Relaxed structures: Im-3m Na(110) on I4/mmm Pa(110)

8 cells of Na(110) on 11 of Pa(110), with [001] along [1-15]; the film is strained by +2.1% and −4.3% in the plane and +0.6% along its normal. The learned potential PET-MAD placed the film on the substrate, for up to three pairs of terminations. DFT then relaxed up to 6 Å on each side of the interface, with the rest of the substrate held and the rest of the film rigid, and the same atoms of each slab alone.

The slab of I4/mmm Pa(110) alone (Pa55), relaxed in r2SCAN+rVV10:
55
Lattice="-7.9508 -2.7655 0 3.1803 -11.0621 0 0 0 25.6" pbc="T T F"
Pa -3.179 -11.063 7.04
Pa 0.001 -11.063 7.04
Pa -4.769 -8.298 7.04
Pa -1.589 -8.298 7.04
Pa 1.591 -8.298 7.04
Pa -6.359 -5.532 7.04
Pa -3.179 -5.532 7.04
Pa 0.001 -5.532 7.04
Pa -7.949 -2.767 7.04
Pa -4.769 -2.767 7.04
Pa -1.589 -2.767 7.04
Pa -4.769 -11.067 9.803
Pa -1.589 -11.067 9.803
Pa 1.591 -11.067 9.803
Pa -3.179 -8.302 9.803
Pa 0.001 -8.302 9.803
Pa -4.769 -5.536 9.803
Pa -1.589 -5.536 9.803
Pa 1.591 -5.536 9.803
Pa -6.36 -2.771 9.803
Pa -3.179 -2.771 9.803
Pa 0.001 -2.771 9.803
Pa -3.18 -11.062 12.564
Pa 0 -11.062 12.564
Pa -4.771 -8.297 12.564
Pa -1.59 -8.297 12.564
Pa 1.59 -8.297 12.564
Pa -6.361 -5.531 12.564
Pa -3.18 -5.531 12.564
Pa 0 -5.531 12.564
Pa -4.771 -2.765 12.564
Pa -1.59 -2.765 12.564
Pa 0 0 12.564
Pa -4.778 -11.024 15.313
Pa -1.597 -11.022 15.314
Pa 1.581 -11.022 15.316
Pa -6.369 -8.256 15.317
Pa -3.187 -8.258 15.312
Pa -0.009 -8.256 15.309
Pa -4.777 -5.488 15.314
Pa -1.599 -5.486 15.314
Pa -6.368 -2.725 15.314
Pa -3.187 -2.723 15.312
Pa -0.004 -2.723 15.306
Pa -3.176 -11.064 18.021
Pa 0.004 -11.066 18.022
Pa -4.766 -8.295 18.019
Pa -1.589 -8.302 18.032
Pa 1.592 -8.3 18.022
Pa -6.356 -5.529 18.021
Pa -3.176 -5.53 18.017
Pa 0.003 -5.539 18.021
Pa -7.948 -2.764 18.025
Pa -4.774 -2.772 18.035
Pa -1.591 -2.765 18.025

The strained slab of Im-3m Na(110) alone (Na32), relaxed in r2SCAN+rVV10:
32
Lattice="-7.9508 -2.7655 0 3.1803 -11.0621 0 0 0 22.4" pbc="T T F"
Na -3.93 -11.018 6.785
Na 0.045 -9.635 6.785
Na -2.738 -7.561 6.785
Na 1.238 -6.178 6.785
Na -5.521 -5.487 6.785
Na -1.545 -4.104 6.785
Na -4.328 -2.03 6.785
Na -0.353 -0.647 6.785
Na -1.941 -10.334 9.696
Na 2.035 -8.951 9.696
Na -4.723 -8.26 9.696
Na -0.748 -6.877 9.696
Na -3.531 -4.803 9.696
Na 0.444 -3.42 9.696
Na -6.314 -2.729 9.696
Na -2.338 -1.346 9.696
Na -3.924 -11.031 12.641
Na 0.051 -9.648 12.641
Na -2.731 -7.574 12.641
Na 1.244 -6.191 12.641
Na -5.514 -5.5 12.641
Na -1.539 -4.117 12.641
Na -4.322 -2.043 12.641
Na -0.346 -0.66 12.641
Na -1.936 -10.335 15.615
Na 2.039 -8.953 15.615
Na -4.719 -8.261 15.615
Na -0.743 -6.878 15.615
Na -3.526 -4.804 15.615
Na 0.449 -3.421 15.615
Na -6.309 -2.73 15.615
Na -2.334 -1.347 15.615
